Relaxed point defects in ZnAlSbTe (R3m)

Each is one defect in a periodic cell, named by the atoms that it adds and removes. Nearby atoms may have rearranged, and its site needn't be the most stable one. Unless it was free, the lattice is the bulk crystal's, which may come from another functional.

W in place of one Al atom (Al11Sb12Te12WZn12, atomic moments summing to 2.3 μB), loosely relaxed in r2SCAN+rVV10:
48
Lattice="-8.6607 2.5001 -7.0657 -2.1652 -8.7504 -7.0657 -10.8258 1.2501 7.0657" pbc="T T T"
Sb -10.805 -6.242 -11.509
Al -10.826 -3.735 -10.659
Te -4.323 -7.505 -7.997
Te -15.166 -3.76 -8.003
Te -6.505 -3.759 -7.994
Te -10.823 -3.747 -7.998
Te -8.656 0.009 -7.995
Zn -17.321 -5.025 -7.055
Zn -12.995 -5.001 -7.091
Zn -8.667 -5.012 -7.08
Zn -4.335 -5.005 -7.073
Zn -10.827 -1.245 -7.068
Zn -8.67 2.497 -7.046
Sb -17.303 -5.008 -4.451
Sb -8.687 -5.022 -4.453
Sb -4.333 -4.997 -4.467
Sb -12.997 -4.919 -4.466
Sb -15.174 -1.264 -4.476
Sb -6.489 -1.261 -4.468
Sb -10.825 -1.238 -4.464
Sb -12.977 2.488 -4.466
Sb -19.482 -1.233 -4.444
W -10.879 -6.288 -3.566
Al -6.495 -6.265 -3.604
Al -15.132 -6.249 -3.592
Al -17.326 -2.506 -3.595
Al -8.668 -2.501 -3.606
Al -4.319 -2.498 -3.598
Al -13.008 -2.446 -3.597
Al -15.114 1.203 -3.598
Al -6.479 1.236 -3.597
Al -10.807 1.257 -3.597
Te -10.813 -6.242 -0.892
Te -12.995 -2.503 -0.937
Te -8.666 -2.513 -0.939
Te -4.331 -2.505 -0.938
Te -15.154 1.238 -0.938
Te -10.82 1.248 -0.932
Te -6.49 1.242 -0.936
Zn -6.503 -3.762 -0.013
Zn -10.839 -3.738 0.019
Zn -17.324 -0.006 -0.008
Zn -12.994 -0.011 -0.007
Zn -8.657 -0.015 -0.029
Zn -4.329 -0.01 -0.005
Sb -8.59 -0.055 2.596
Sb -12.98 0.004 2.599
Al -10.81 -1.232 3.476

W in place of one Al atom (Al11Sb12Te12WZn12, charge +2, atomic moments summing to 0.9 μB), loosely relaxed in r2SCAN+rVV10:
48
Lattice="-8.6607 2.5001 -7.0657 -2.1652 -8.7504 -7.0657 -10.8258 1.2501 7.0657" pbc="T T T"
Sb -10.798 -6.235 -11.505
Al -10.834 -3.729 -10.666
Te -4.33 -7.504 -7.997
Te -6.511 -3.761 -7.976
Te -15.147 -3.744 -7.979
Te -10.81 -3.728 -7.998
Te -8.657 -0.005 -7.999
Zn -12.958 -5.004 -7.164
Zn -17.243 -5.067 -7.057
Zn -8.674 -5.011 -7.131
Zn -4.347 -5.014 -7.071
Zn -6.508 -1.261 -7.072
Zn -10.831 -1.235 -7.071
Zn -8.743 2.447 -7.032
Sb -12.939 -5.093 -4.497
Sb -17.305 -5.009 -4.459
Sb -4.339 -4.992 -4.47
Sb -15.2 -1.277 -4.472
Sb -6.494 -1.263 -4.472
Sb -19.483 -1.235 -4.458
Sb -10.837 -1.24 -4.472
Sb -12.991 2.487 -4.477
Sb -8.661 -5.001 -4.421
Al -15.172 -6.306 -3.58
Al -6.453 -6.297 -3.575
Al -17.351 -2.52 -3.582
Al -12.996 -2.472 -3.601
Al -4.345 -2.508 -3.575
Al -8.679 -2.439 -3.575
Al -15.131 1.229 -3.598
Al -6.481 1.231 -3.602
Al -10.814 1.261 -3.613
W -10.792 -6.237 -3.474
Te -13.022 -2.51 -0.955
Te -15.17 1.225 -0.953
Te -10.81 -6.243 -0.857
Te -8.657 -2.501 -0.913
Te -4.33 -2.502 -0.926
Te -10.826 1.249 -0.94
Te -6.475 1.25 -0.934
Zn -8.65 0.02 -0.096
Zn -10.852 -3.66 0.009
Zn -6.49 -3.744 -0.004
Zn -13 -0.013 -0.043
Zn -4.327 -0.013 -0.012
Sb -13.014 -0.019 2.562
Sb -8.709 0.089 2.567
Al -10.875 -1.24 3.485

W in place of one Al atom (Al11Sb12Te12WZn12, charge +2, atomic moments summing to 1 μB), relaxed in HSE06:
48
Lattice="-8.6607 2.5001 -7.0657 -2.1652 -8.7504 -7.0657 -10.8258 1.2501 7.0657" pbc="T T T"
Sb -10.798 -6.233 -11.502
Al -10.833 -3.73 -10.669
Te -4.329 -7.498 -8.014
Te -6.519 -3.764 -7.984
Te -15.143 -3.746 -7.984
Te -10.815 -3.731 -8.007
Te -8.653 -0.005 -8.013
Zn -12.956 -5.014 -7.154
Zn -17.243 -5.07 -7.055
Zn -8.686 -5.017 -7.125
Zn -4.352 -5.011 -7.064
Zn -6.51 -1.266 -7.062
Zn -10.833 -1.235 -7.075
Zn -8.749 2.446 -7.034
Sb -12.93 -5.088 -4.473
Sb -4.341 -4.996 -4.458
Sb -15.19 -1.272 -4.461
Sb -6.496 -1.262 -4.456
Sb -19.482 -1.237 -4.451
Sb -10.837 -1.239 -4.468
Sb -12.988 2.488 -4.469
Sb -17.308 -5.004 -4.45
Sb -8.676 -5.007 -4.39
Al -15.172 -6.305 -3.585
Al -6.452 -6.3 -3.571
Al -17.343 -2.514 -3.582
Al -12.99 -2.47 -3.599
Al -4.347 -2.511 -3.583
Al -8.682 -2.435 -3.572
Al -15.126 1.232 -3.599
Al -6.483 1.234 -3.604
Al -10.81 1.261 -3.617
W -10.795 -6.236 -3.5
Te -13.022 -2.511 -0.962
Te -15.174 1.225 -0.962
Te -10.831 1.244 -0.957
Te -10.807 -6.245 -0.915
Te -8.652 -2.494 -0.92
Te -4.33 -2.503 -0.942
Te -6.472 1.247 -0.942
Zn -8.653 0.031 -0.087
Zn -10.848 -3.658 0.009
Zn -6.484 -3.744 -0.001
Zn -13.002 -0.012 -0.033
Zn -4.321 -0.018 -0.011
Sb -13.019 -0.018 2.578
Sb -8.703 0.093 2.592
Al -10.879 -1.238 3.481

W in place of one Al atom (Al11Sb12Te12WZn12, charge +1, atomic moments summing to 1.8 μB), loosely relaxed in HSE06:
48
Lattice="-8.6607 2.5001 -7.0657 -2.1652 -8.7504 -7.0657 -10.8258 1.2501 7.0657" pbc="T T T"
Sb -10.814 -6.245 -11.502
Al -10.826 -3.737 -10.667
Te -4.328 -7.506 -8.014
Te -15.142 -3.752 -7.994
Te -6.507 -3.764 -8.008
Te -10.82 -3.746 -8.01
Te -8.656 -0.002 -8.012
Zn -17.264 -5.052 -7.054
Zn -12.966 -5.019 -7.107
Zn -8.674 -5.014 -7.104
Zn -4.344 -5.012 -7.071
Zn -15.149 -1.25 -7.061
Zn -6.505 -1.267 -7.071
Zn -10.829 -1.249 -7.071
Zn -8.718 2.463 -7.04
Sb -12.928 -5.046 -4.458
Sb -4.336 -5.003 -4.459
Sb -15.158 -1.253 -4.456
Sb -6.496 -1.259 -4.459
Sb -10.835 -1.248 -4.461
Sb -12.992 2.488 -4.462
Sb -17.299 -5.008 -4.447
Sb -8.664 -5.007 -4.445
Sb -19.479 -1.231 -4.446
Al -15.139 -6.285 -3.596
Al -6.474 -6.282 -3.581
Al -17.318 -2.502 -3.601
Al -12.989 -2.501 -3.608
Al -8.674 -2.471 -3.582
Al -4.339 -2.509 -3.593
Al -15.154 1.249 -3.607
Al -6.483 1.24 -3.603
Al -10.821 1.251 -3.606
W -10.783 -6.228 -3.472
Te -13.005 -2.513 -0.958
Te -15.168 1.233 -0.958
Te -10.831 1.242 -0.951
Te -10.817 -6.254 -0.882
Te -8.651 -2.492 -0.928
Te -4.329 -2.506 -0.945
Te -6.485 1.246 -0.946
Zn -10.835 -3.686 0.012
Zn -13.003 -0.016 -0.025
Zn -8.661 0.025 -0.041
Zn -4.329 -0.013 -0.007
Sb -13.009 -0.014 2.587
Sb -8.668 0.073 2.609
Al -10.846 -1.222 3.473

W in place of one Al atom (Al11Sb12Te12WZn12, atomic moments summing to 2.4 μB), loosely relaxed in HSE06:
48
Lattice="-8.6607 2.5001 -7.0657 -2.1652 -8.7504 -7.0657 -10.8258 1.2501 7.0657" pbc="T T T"
Sb -10.813 -6.244 -11.506
Al -10.825 -3.739 -10.66
Te -4.321 -7.502 -8.008
Te -15.162 -3.762 -8.018
Te -6.508 -3.763 -8.004
Te -10.828 -3.747 -8.007
Te -8.651 0.006 -8.005
Zn -17.324 -5.022 -7.062
Zn -12.994 -4.999 -7.072
Zn -8.675 -5.016 -7.073
Zn -4.336 -5.005 -7.065
Zn -15.165 -1.264 -7.073
Zn -6.497 -1.26 -7.067
Zn -10.827 -1.246 -7.068
Zn -8.667 2.496 -7.051
Sb -4.334 -5 -4.451
Sb -15.163 -1.258 -4.46
Sb -6.494 -1.259 -4.453
Sb -10.825 -1.238 -4.456
Sb -12.978 2.49 -4.458
Sb -17.308 -5.009 -4.447
Sb -8.707 -5.031 -4.442
Sb -12.982 -4.924 -4.441
Sb -19.485 -1.236 -4.445
W -10.876 -6.283 -3.569
Al -6.508 -6.259 -3.609
Al -15.129 -6.24 -3.597
Al -17.322 -2.503 -3.598
Al -13.001 -2.452 -3.598
Al -8.671 -2.512 -3.61
Al -4.316 -2.495 -3.602
Al -15.117 1.213 -3.599
Al -6.484 1.241 -3.599
Al -10.809 1.257 -3.593
Te -8.666 -2.512 -0.953
Te -10.817 -6.248 -0.938
Te -12.996 -2.502 -0.947
Te -4.334 -2.509 -0.95
Te -15.155 1.239 -0.949
Te -10.815 1.25 -0.932
Te -6.489 1.24 -0.945
Zn -10.84 -3.748 0.007
Zn -12.994 -0.009 -0.003
Zn -8.654 -0.015 -0.012
Zn -4.326 -0.014 -0.004
Sb -12.971 0.008 2.611
Sb -8.586 -0.035 2.619
Al -10.799 -1.233 3.471

W in place of one Al atom (Al11Sb12Te12WZn12, charge -1), loosely relaxed in HSE06:
48
Lattice="-8.6607 2.5001 -7.0657 -2.1652 -8.7504 -7.0657 -10.8258 1.2501 7.0657" pbc="T T T"
Sb -10.848 -6.279 -11.503
Al -10.813 -3.772 -10.661
Te -4.328 -7.522 -8.016
Te -15.161 -3.765 -8.037
Te -10.822 -3.77 -8.012
Te -6.493 -3.766 -8.031
Te -8.661 -0.013 -8.017
Zn -17.315 -5.019 -7.063
Zn -13.006 -5.008 -7.062
Zn -8.651 -5.012 -7.053
Zn -15.168 -1.275 -7.078
Zn -10.823 -1.27 -7.068
Zn -8.662 2.484 -7.049
Sb -12.923 -5.038 -4.452
Sb -4.311 -5.015 -4.46
Sb -15.138 -1.258 -4.467
Sb -10.822 -1.272 -4.454
Sb -6.484 -1.255 -4.459
Sb -12.992 2.489 -4.452
Sb -8.737 -5.063 -4.448
Sb -17.315 -5.019 -4.449
Sb -19.485 -1.262 -4.449
Al -15.125 -6.251 -3.617
Al -6.51 -6.235 -3.636
Al -17.302 -2.506 -3.623
Al -12.988 -2.536 -3.629
Al -8.643 -2.548 -3.636
Al -4.318 -2.511 -3.608
Al -15.17 1.244 -3.628
Al -10.844 1.221 -3.588
Al -6.493 1.244 -3.599
W -10.836 -6.277 -3.486
Te -12.988 -2.519 -0.96
Te -8.66 -2.525 -0.972
Te -4.331 -2.518 -0.952
Te -15.153 1.232 -0.961
Te -10.825 -6.271 -0.906
Te -10.829 1.229 -0.938
Te -6.495 1.236 -0.95
Zn -15.155 -3.77 -0.012
Zn -10.823 -3.766 0.002
Zn -17.322 -0.015 -0.012
Zn -13.002 -0.027 -0.005
Zn -8.659 -0.036 0.002
Zn -4.332 -0.014 -0.001
Sb -12.988 -0.014 2.608
Sb -8.646 0.047 2.613
Al -10.798 -1.25 3.448

W in place of one Al atom (Al11Sb12Te12WZn12, charge -2, atomic moments summing to 0.7 μB), relaxed in HSE06:
48
Lattice="-8.6607 2.5001 -7.0657 -2.1652 -8.7504 -7.0657 -10.8258 1.2501 7.0657" pbc="T T T"
Sb -10.849 -6.263 -11.51
Al -10.821 -3.756 -10.671
Te -15.181 -3.753 -8.062
Te -4.322 -7.504 -8.02
Te -10.827 -3.754 -8.028
Te -6.488 -3.746 -8.034
Te -8.658 0.015 -8.019
Zn -21.601 -4.966 -7.06
Zn -17.372 -4.968 -7.075
Zn -13.027 -4.973 -7.061
Zn -10.821 -1.25 -7.072
Zn -8.646 -4.991 -7.036
Sb -17.329 -4.991 -4.457
Sb -12.958 -4.962 -4.456
Sb -4.312 -4.986 -4.462
Sb -10.811 -1.257 -4.458
Sb -15.14 -1.246 -4.471
Sb -6.473 -1.238 -4.464
Sb -12.984 2.517 -4.46
Sb -8.806 -5.083 -4.445
Sb -19.491 -1.259 -4.45
Al -6.54 -6.191 -3.671
Al -8.632 -2.568 -3.675
W -10.914 -6.335 -3.607
Al -15.137 -6.208 -3.627
Al -17.302 -2.484 -3.628
Al -12.987 -2.498 -3.632
Al -4.298 -2.48 -3.621
Al -15.136 1.245 -3.629
Al -10.843 1.238 -3.6
Al -6.493 1.261 -3.611
Te -10.823 -6.244 -1.009
Te -12.976 -2.503 -0.965
Te -8.674 -2.53 -1.001
Te -4.334 -2.504 -0.962
Te -6.496 1.249 -0.966
Te -15.148 1.265 -0.965
Te -10.824 1.249 -0.944
Zn -10.827 -3.805 -0.002
Zn -6.522 -3.769 -0.019
Zn -15.145 -3.75 -0.014
Zn -8.652 -0.05 -0.019
Zn -17.313 0.01 -0.017
Zn -13.002 -0.009 -0.007
Zn -4.329 0.001 -0.008
Sb -12.97 0.016 2.609
Sb -8.605 -0.039 2.588
Al -10.789 -1.253 3.442

W in place of one Al atom (Al11Sb12Te12WZn12, charge +3), relaxed in HSE06:
48
Lattice="-8.6607 2.5001 -7.0657 -2.1652 -8.7504 -7.0657 -10.8258 1.2501 7.0657" pbc="T T T"
Sb -10.776 -6.225 -11.496
Al -10.855 -3.727 -10.656
Te -4.321 -7.492 -8.019
Te -6.518 -3.767 -7.987
Te -15.139 -3.742 -7.966
Te -10.812 -3.718 -7.991
Te -8.644 -0.005 -8.019
Zn -12.948 -5.014 -7.182
Zn -17.23 -5.084 -7.058
Zn -8.682 -5.015 -7.145
Zn -4.357 -5.011 -7.071
Zn -6.511 -1.274 -7.071
Zn -15.125 -1.235 -7.067
Zn -10.828 -1.224 -7.076
Zn -8.768 2.432 -7.023
Sb -17.315 -5.011 -4.455
Sb -4.356 -4.992 -4.466
Sb -15.203 -1.283 -4.468
Sb -6.495 -1.279 -4.465
Sb -19.49 -1.25 -4.458
Sb -10.827 -1.227 -4.469
Sb -12.969 2.486 -4.472
Sb -12.883 -5.082 -4.445
Sb -8.688 -5.014 -4.393
Al -15.188 -6.322 -3.583
Al -17.354 -2.523 -3.578
Al -4.341 -2.511 -3.579
Al -12.99 -2.431 -3.586
Al -15.09 1.208 -3.589
Al -6.487 1.21 -3.589
Al -10.791 1.269 -3.609
Al -6.439 -6.32 -3.548
W -10.783 -6.23 -3.498
Al -8.688 -2.414 -3.547
Te -13.023 -2.511 -0.957
Te -15.175 1.221 -0.959
Te -10.828 -6.259 -0.934
Te -8.642 -2.494 -0.9
Te -4.319 -2.499 -0.941
Te -10.823 1.246 -0.941
Te -6.457 1.242 -0.924
Zn -8.645 0.037 -0.115
Zn -10.849 -3.645 0.004
Zn -13.001 -0.012 -0.046
Zn -4.305 -0.023 -0.013
Sb -13.014 -0.019 2.561
Sb -8.674 0.131 2.622
Al -10.898 -1.252 3.481

W in place of one Al atom (Al11Sb12Te12WZn12, charge -3, atomic moments summing to 1.4 μB), loosely relaxed in HSE06:
48
Lattice="-8.6607 2.5001 -7.0657 -2.1652 -8.7504 -7.0657 -10.8258 1.2501 7.0657" pbc="T T T"
Sb -10.871 -6.278 -11.489
Al -10.815 -3.775 -10.635
Te -15.187 -3.751 -8.065
Te -4.305 -7.509 -8.005
Te -10.836 -3.765 -7.992
Te -6.484 -3.752 -8.016
Te -8.65 0.021 -8.005
Zn -13.054 -4.984 -7.053
Zn -15.188 -1.276 -7.06
Zn -10.812 -1.25 -7.057
Zn -21.567 -4.953 -7.042
Zn -17.366 -4.952 -7.026
Zn -8.642 -4.994 -6.972
Sb -12.986 -4.968 -4.463
Sb -4.277 -4.977 -4.455
Sb -6.444 -1.224 -4.455
Sb -8.835 -5.102 -4.381
Sb -17.349 -5.01 -4.407
Sb -19.507 -1.267 -4.402
Sb -10.787 -1.27 -4.443
Sb -15.136 -1.243 -4.444
Sb -12.987 2.541 -4.446
Al -6.533 -6.151 -3.68
Al -8.592 -2.586 -3.68
W -10.952 -6.332 -3.587
Al -15.126 -6.208 -3.617
Al -17.301 -2.489 -3.615
Al -12.966 -2.512 -3.639
Al -4.271 -2.471 -3.615
Al -10.863 1.227 -3.591
Al -15.149 1.272 -3.638
Al -6.511 1.265 -3.572
Te -10.796 -6.237 -0.996
Te -12.95 -2.518 -0.961
Te -8.67 -2.536 -0.997
Te -4.333 -2.51 -0.951
Te -15.145 1.281 -0.96
Te -10.843 1.238 -0.934
Te -6.511 1.242 -0.928
Zn -10.797 -3.822 0.044
Zn -15.124 -3.749 -0.008
Zn -8.677 -0.07 0.009
Zn -17.3 0.013 -0.009
Zn -13.018 -0.025 0.006
Zn -4.322 0.004 0.006
Sb -12.953 0.021 2.621
Sb -8.625 -0.022 2.597
Al -10.773 -1.241 3.451

Y in place of one Zn atom (Al12Sb12Te12YZn11, charge -1), loosely relaxed in r2SCAN+rVV10:
48
Lattice="-8.6607 2.5001 -7.0657 -2.1652 -8.7504 -7.0657 -10.8258 1.2501 7.0657" pbc="T T T"
Sb -10.856 -6.317 -11.372
Al -10.846 -3.784 -10.643
Te -4.542 -7.417 -8.069
Te -8.695 -0.48 -8.095
Te -10.817 -3.846 -7.982
Te -15.036 -3.743 -8.032
Te -6.473 -3.576 -8.003
Zn -17.144 -5.079 -7.143
Zn -12.957 -5.079 -7.067
Zn -8.511 -4.946 -7.139
Zn -4.45 -4.928 -7.106
Zn -10.951 -1.355 -7.061
Zn -15.177 -1.271 -7.067
Sb -17.389 -5.044 -4.524
Sb -13.016 -5.041 -4.462
Sb -8.626 -4.998 -4.529
Sb -4.323 -5.025 -4.496
Sb -19.492 -1.347 -4.513
Sb -15.189 -1.3 -4.469
Sb -10.847 -1.29 -4.451
Sb -6.501 -1.327 -4.522
Sb -13.005 2.46 -4.443
Al -15.221 -6.272 -3.657
Al -10.785 -6.256 -3.706
Al -6.481 -6.266 -3.623
Al -13.012 -2.532 -3.6
Al -8.647 -2.512 -3.605
Al -4.368 -2.526 -3.599
Al -15.164 1.206 -3.58
Al -17.33 -2.572 -3.541
Al -6.513 1.132 -3.528
Al -10.867 1.2 -3.53
Te -10.511 -6.122 -1.08
Te -15.111 1.178 -0.953
Te -13.017 -2.559 -0.944
Te -8.642 -2.479 -0.941
Te -4.366 -2.529 -0.935
Te -10.837 1.173 -0.884
Te -6.507 1.257 -0.86
Zn -10.811 -3.706 -0.03
Zn -13.007 -0.064 0.002
Zn -4.41 -0.066 0.031
Zn -8.651 -0.016 0.051
Zn -17.282 1.896 0.659
Sb -13.017 -0.046 2.602
Sb -8.701 -0.062 2.653
Al -10.894 -1.362 3.451
Y -10.73 1.076 6.837

Y in place of one Zn atom (Al12Sb12Te12YZn11, charge -3), loosely relaxed in r2SCAN+rVV10:
48
Lattice="-8.6607 2.5001 -7.0657 -2.1652 -8.7504 -7.0657 -10.8258 1.2501 7.0657" pbc="T T T"
Sb -10.847 -6.249 -11.322
Al -10.717 -3.71 -10.667
Te -8.719 -0.576 -8.153
Te -4.569 -7.465 -8.063
Te -6.494 -3.623 -8.054
Te -15.092 -3.797 -8.04
Te -10.858 -3.83 -7.97
Zn -8.546 -4.957 -7.157
Zn -17.271 -5.119 -7.108
Zn -12.981 -5.095 -7.08
Zn -4.489 -4.976 -7.127
Zn -15.182 -1.308 -7.075
Zn -10.908 -1.349 -7.002
Sb -12.985 -5.115 -4.481
Sb -4.299 -5.088 -4.504
Sb -17.32 -5.033 -4.506
Sb -8.589 -4.99 -4.54
Sb -15.206 -1.353 -4.474
Sb -6.456 -1.36 -4.467
Sb -12.982 2.435 -4.46
Sb -10.835 -1.303 -4.406
Sb -19.514 -1.015 -4.421
Al -15.193 -6.394 -3.657
Al -10.719 -6.312 -3.723
Al -6.484 1.161 -3.66
Al -6.465 -6.292 -3.628
Al -13.023 -2.6 -3.625
Al -4.329 -2.598 -3.578
Al -17.471 -2.52 -3.629
Al -8.616 -2.525 -3.591
Al -15.14 1.164 -3.613
Al -10.826 1.211 -3.533
Te -10.574 -6.178 -1.088
Te -13.021 -2.653 -0.977
Te -15.113 1.141 -0.986
Te -4.358 -2.559 -0.913
Te -8.674 -2.545 -0.946
Te -10.862 1.14 -0.889
Te -6.516 1.25 -0.939
Y -19.424 3.454 -0.206
Zn -13.027 -0.154 -0.059
Zn -4.444 -0.053 0.011
Zn -8.63 -0.049 -0.048
Zn -10.827 -3.85 0.109
Zn -17.357 1.668 0.576
Sb -12.992 -0.178 2.536
Sb -8.616 -0.085 2.542
Al -10.824 0.168 4.026

Y in place of one Zn atom (Al12Sb12Te12YZn11, charge -2, atomic moments summing to 0.4 μB), loosely relaxed in r2SCAN+rVV10:
48
Lattice="-8.6607 2.5001 -7.0657 -2.1652 -8.7504 -7.0657 -10.8258 1.2501 7.0657" pbc="T T T"
Sb -10.818 -6.275 -11.548
Al -10.811 -3.798 -10.65
Te -8.694 -0.672 -8.072
Te -4.577 -7.425 -8.024
Te -10.856 -3.883 -7.971
Te -15.046 -3.751 -8.032
Te -6.459 -3.617 -8.013
Zn -17.17 -5.069 -7.13
Zn -8.524 -4.934 -7.12
Zn -4.437 -4.939 -7.092
Zn -15.175 -1.272 -7.072
Zn -12.982 -5.105 -7.034
Zn -10.991 -1.394 -7.039
Sb -17.345 -5.061 -4.513
Sb -8.626 -5 -4.511
Sb -4.297 -5.025 -4.488
Sb -19.483 -1.278 -4.493
Sb -15.184 -1.299 -4.473
Sb -6.49 -1.314 -4.515
Sb -12.999 -5.051 -4.432
Sb -10.841 -1.264 -4.44
Sb -12.987 2.471 -4.445
Al -15.177 -6.294 -3.59
Al -10.788 -6.272 -3.631
Al -6.465 -6.254 -3.626
Al -17.334 -2.571 -3.563
Al -13.002 -2.529 -3.607
Al -8.635 -2.501 -3.618
Al -4.352 -2.519 -3.614
Al -15.146 1.211 -3.598
Al -6.519 1.171 -3.572
Al -10.796 1.256 -3.572
Te -10.55 -6.135 -1.022
Te -8.64 -2.478 -0.953
Te -15.12 1.185 -0.97
Te -13.008 -2.566 -0.947
Te -4.369 -2.517 -0.941
Te -10.832 1.168 -0.912
Te -6.535 1.287 -0.899
Zn -10.794 -3.716 -0.013
Zn -13.018 -0.062 -0.025
Zn -8.634 -0.011 0.041
Zn -4.461 -0.04 0.031
Zn -17.337 1.867 0.628
Sb -8.675 -0.051 2.641
Sb -13.008 -0.041 2.584
Al -10.865 -1.276 3.515
Y -10.778 0.914 6.57

Y in place of one Zn atom (Al25Sb25Te25YZn24, charge +1), relaxed in r2SCAN+rVV10:
100
Lattice="-10.8258 -6.2503 7.0657 0 12.5006 7.0657 -10.8258 6.2503 -7.0657" pbc="T T T"
Sb -10.825 6.251 -4.294
Al -13.024 4.979 -3.539
Al -8.627 4.979 -3.537
Al -10.825 8.79 -3.537
Te -19.195 1.415 -1.029
Te -2.416 1.39 -1.011
Te -10.828 15.968 -1.012
Te -15.098 1.255 -0.931
Te -10.818 1.256 -0.928
Te -6.534 1.251 -0.933
Te -17.287 5.049 -0.933
Te -13.001 4.996 -0.895
Te -8.641 4.991 -0.891
Te -4.356 5.033 -0.936
Te -6.501 8.747 -0.93
Te -15.15 8.757 -0.927
Te -10.825 8.774 -0.892
Te -13.011 12.467 -0.935
Te -8.648 12.462 -0.935
Zn -15.162 3.747 0.027
Zn -10.822 3.747 0.015
Zn -6.483 3.74 0.025
Zn -12.993 7.508 0.014
Zn -8.658 7.503 0.011
Zn -10.831 11.267 0.026
Sb -17.32 -0.002 2.618
Sb -12.987 0.001 2.602
Sb -8.661 0.001 2.602
Sb -4.33 0.004 2.623
Sb -19.484 3.749 2.617
Sb -15.158 3.747 2.621
Sb -6.491 3.746 2.619
Sb -10.823 3.75 2.615
Sb -2.165 3.753 2.62
Sb -17.315 7.499 2.604
Sb -12.988 7.501 2.615
Sb -8.661 7.499 2.611
Sb -4.338 7.497 2.6
Sb -15.155 11.247 2.602
Sb -6.502 11.244 2.601
Sb -10.826 11.254 2.62
Sb -12.987 14.996 2.622
Sb -8.656 14.997 2.62
Al -4.335 9.997 3.447
Al -15.146 -1.248 3.471
Al -10.825 -1.247 3.456
Al -6.504 -1.246 3.473
Al -17.316 2.501 3.482
Al -12.988 2.5 3.471
Al -8.661 2.499 3.471
Al -4.333 2.507 3.486
Al -6.5 6.248 3.472
Al -19.478 6.255 3.472
Al -15.153 6.25 3.472
Al -10.825 6.25 3.476
Al -2.175 6.259 3.472
Al -17.318 9.998 3.456
Al -12.991 10 3.473
Al -8.665 9.997 3.473
Al -15.156 13.74 3.473
Al -10.821 13.744 3.485
Al -6.491 13.737 3.472
Te -10.825 -1.252 6.114
Te -12.995 2.5 6.127
Te -8.661 2.499 6.127
Te -15.159 6.245 6.128
Te -10.83 6.248 6.134
Te -6.503 6.247 6.13
Te -17.322 10.001 6.114
Te -12.991 10 6.129
Te -8.669 9.998 6.131
Te -4.331 10.002 6.103
Zn -10.83 1.25 7.033
Zn -12.993 4.999 7.049
Zn -15.157 8.745 7.033
Zn -6.495 8.751 7.02
Zn -13.018 -2.386 7.095
Zn -8.625 -2.366 7.092
Zn -15.163 1.27 7.065
Zn -6.489 1.286 7.069
Zn -17.31 4.983 7.066
Zn -8.669 4.996 7.052
Zn -4.351 4.992 7.068
Zn -19.401 8.669 7.095
Zn -10.833 8.744 7.054
Zn -2.263 8.674 7.098
Zn -17.186 12.46 7.093
Zn -12.956 12.489 7.068
Zn -8.679 12.489 7.067
Zn -4.448 12.455 7.101
Sb -10.825 1.209 9.629
Sb -15.188 8.768 9.629
Sb -6.453 8.774 9.614
Sb -12.993 4.997 9.658
Sb -8.659 4.997 9.663
Sb -10.824 8.751 9.665
Al -8.618 7.522 10.437
Al -10.827 3.711 10.451
Al -13.023 7.517 10.452
Y -10.792 6.274 13.947

Y in place of one Zn atom (Al25Sb25Te25YZn24, atomic moments summing to 0.5 μB), relaxed in r2SCAN+rVV10:
100
Lattice="-10.8258 -6.2503 7.0657 0 12.5006 7.0657 -10.8258 6.2503 -7.0657" pbc="T T T"
Sb -10.823 6.271 -4.3
Al -12.998 5.004 -3.541
Al -8.647 5.003 -3.541
Al -10.827 8.771 -3.51
Te -19.207 1.405 -1.018
Te -2.421 1.396 -1.008
Te -10.824 15.926 -1.03
Te -15.085 1.26 -0.927
Te -10.819 1.267 -0.923
Te -6.552 1.258 -0.933
Te -17.298 5.037 -0.928
Te -13.004 5.004 -0.891
Te -8.637 4.998 -0.888
Te -4.35 5.034 -0.933
Te -6.498 8.745 -0.926
Te -15.15 8.75 -0.925
Te -10.823 8.798 -0.862
Te -13.017 12.463 -0.931
Te -8.638 12.461 -0.936
Zn -17.202 -0.002 0.016
Zn -12.952 -0.002 0.009
Zn -8.683 -0.003 0.004
Zn -4.434 -0.007 0.022
Zn -6.481 3.745 0.027
Zn -19.457 3.845 0.032
Zn -15.163 3.751 0.031
Zn -10.819 3.76 0.015
Zn -2.192 3.838 0.032
Zn -12.985 7.515 0.025
Zn -8.662 7.506 0.015
Zn -6.482 11.231 0.003
Zn -10.827 11.288 0.043
Sb -17.321 -0.004 2.618
Sb -12.984 -0.002 2.61
Sb -8.66 -0.003 2.606
Sb -4.325 0 2.621
Sb -19.492 3.742 2.625
Sb -15.162 3.746 2.626
Sb -6.484 3.745 2.623
Sb -10.82 3.753 2.618
Sb -2.158 3.75 2.625
Sb -17.32 7.505 2.607
Sb -12.991 7.509 2.627
Sb -8.658 7.504 2.618
Sb -4.332 7.505 2.605
Sb -15.156 11.258 2.61
Sb -10.826 11.276 2.637
Sb -6.499 11.251 2.606
Sb -12.983 15.018 2.614
Sb -8.662 15.018 2.613
Al -10.823 -1.257 3.458
Al -15.153 -1.249 3.469
Al -6.494 -1.247 3.472
Al -17.323 2.496 3.482
Al -12.988 2.5 3.471
Al -8.656 2.498 3.473
Al -4.323 2.501 3.484
Al -19.482 6.245 3.468
Al -6.494 6.25 3.472
Al -15.158 6.252 3.474
Al -10.825 6.254 3.478
Al -2.17 6.252 3.472
Al -17.323 10.006 3.46
Al -12.99 10.012 3.482
Al -8.665 10.006 3.478
Al -4.328 10.008 3.454
Al -15.143 13.758 3.476
Al -10.821 13.77 3.488
Al -6.505 13.753 3.47
Te -10.825 -1.273 6.11
Te -12.991 2.501 6.127
Te -8.66 2.499 6.129
Te -15.157 6.249 6.13
Te -10.828 6.252 6.134
Te -6.503 6.25 6.13
Te -17.325 10.014 6.114
Te -12.989 10.004 6.139
Te -8.668 10 6.137
Te -4.328 10.015 6.109
Zn -10.828 1.222 7.018
Zn -15.17 8.758 7.032
Zn -6.486 8.76 7.025
Zn -15.16 1.267 7.068
Zn -6.488 1.274 7.071
Zn -12.991 5 7.059
Zn -8.669 4.998 7.062
Zn -4.351 4.986 7.072
Zn -19.413 8.678 7.085
Zn -10.831 8.747 7.073
Zn -2.249 8.681 7.089
Sb -10.825 1.196 9.606
Sb -15.191 8.765 9.624
Sb -6.454 8.769 9.617
Sb -12.985 5.002 9.663
Sb -8.665 5.001 9.667
Sb -10.824 8.74 9.68
Al -10.827 3.686 10.457
Al -13.031 7.521 10.481
Al -8.615 7.524 10.471
Y -10.805 6.231 13.948
